Relaxed surfaces of Sc3Zr2N4 (R-3m)

Miller indices refer to the conventional cell with roughly a = 3.2 Å, c = 39.7 Å. A slab's termination, or an adsorbate's site, needn't be the most stable one. Unless it was free, the lattice is the bulk crystal's, which may come from another functional.

A (10-17) slab (20 N, 15 Sc and 10 Zr atoms), relaxed in r2SCAN:
45
Lattice="3.218 0 0 -1.609 14.7322 0 0 0 27.1191" pbc="T T F"
Sc 0 7.478 7.459
N 1.609 8.847 7.689
Zr 0 10.402 8.186
N 1.609 11.98 8.338
Sc 0 13.478 8.693
N 0 0.356 8.885
Zr 1.609 1.855 9.193
N 0 3.459 9.289
Sc 1.609 4.938 9.457
Sc 1.609 8.429 9.961
N 0 9.945 10.301
Zr 1.609 11.525 10.608
N 0 13.153 10.826
Sc 1.609 14.682 11.141
N 1.609 1.555 11.283
Zr 0 3.218 11.577
N 1.609 4.812 11.738
Sc 0 6.265 12.06
Sc 0 9.669 12.486
N 1.609 11.138 12.869
Zr 0 12.753 13.099
N 1.609 14.395 13.316
Sc 1.609 1.23 13.56
N 0 2.797 13.803
Zr 1.609 4.439 14.02
N 0 6.054 14.25
Sc 1.609 7.524 14.633
Sc 1.609 10.928 15.059
N 0 12.381 15.381
Zr 1.609 13.975 15.543
N 1.609 0.905 15.836
Sc 0 2.511 15.978
N 1.609 4.039 16.293
Zr 0 5.667 16.511
N 1.609 7.247 16.818
Sc 0 8.763 17.158
Sc 0 12.254 17.662
N 1.609 13.734 17.83
Zr 1.609 0.605 17.926
N 0 2.104 18.235
Sc 1.609 3.714 18.426
N 0 5.213 18.781
Zr 1.609 6.791 18.933
N 0 8.345 19.43
Sc 1.609 9.714 19.66

A (10-14) slab (16 N, 12 Sc and 8 Zr atoms), relaxed in r2SCAN:
36
Lattice="3.218 0 0 0 13.7317 0 0 0 27.4123" pbc="T T F"
Sc 0 7.489 8.371
N 1.609 8.827 8.608
Zr 0 10.348 9.194
N 1.609 11.868 9.445
Sc 0 13.33 9.912
N 1.609 1.134 10.211
Zr 0 2.574 10.661
N 1.609 4.11 10.924
Sc 1.609 8.323 10.892
Sc 0 5.551 11.198
N 0 9.786 11.276
Zr 1.609 11.295 11.706
N 0 12.864 12.027
Sc 1.609 0.588 12.452
N 0 2.12 12.736
Zr 1.609 3.7 13.174
N 0 5.215 13.458
Sc 0 9.372 13.497
Sc 1.609 6.622 13.916
N 1.609 10.779 13.955
Zr 0 12.294 14.238
N 1.609 0.143 14.676
Sc 0 1.675 14.961
N 1.609 3.13 15.386
Zr 0 4.699 15.706
N 1.609 6.208 16.136
Sc 1.609 10.443 16.214
Sc 0 7.671 16.521
N 0 11.884 16.488
Zr 1.609 13.42 16.751
N 0 1.128 17.201
Sc 1.609 2.664 17.501
N 0 4.127 17.967
Zr 1.609 5.646 18.218
N 0 7.168 18.804
Sc 1.609 8.505 19.041
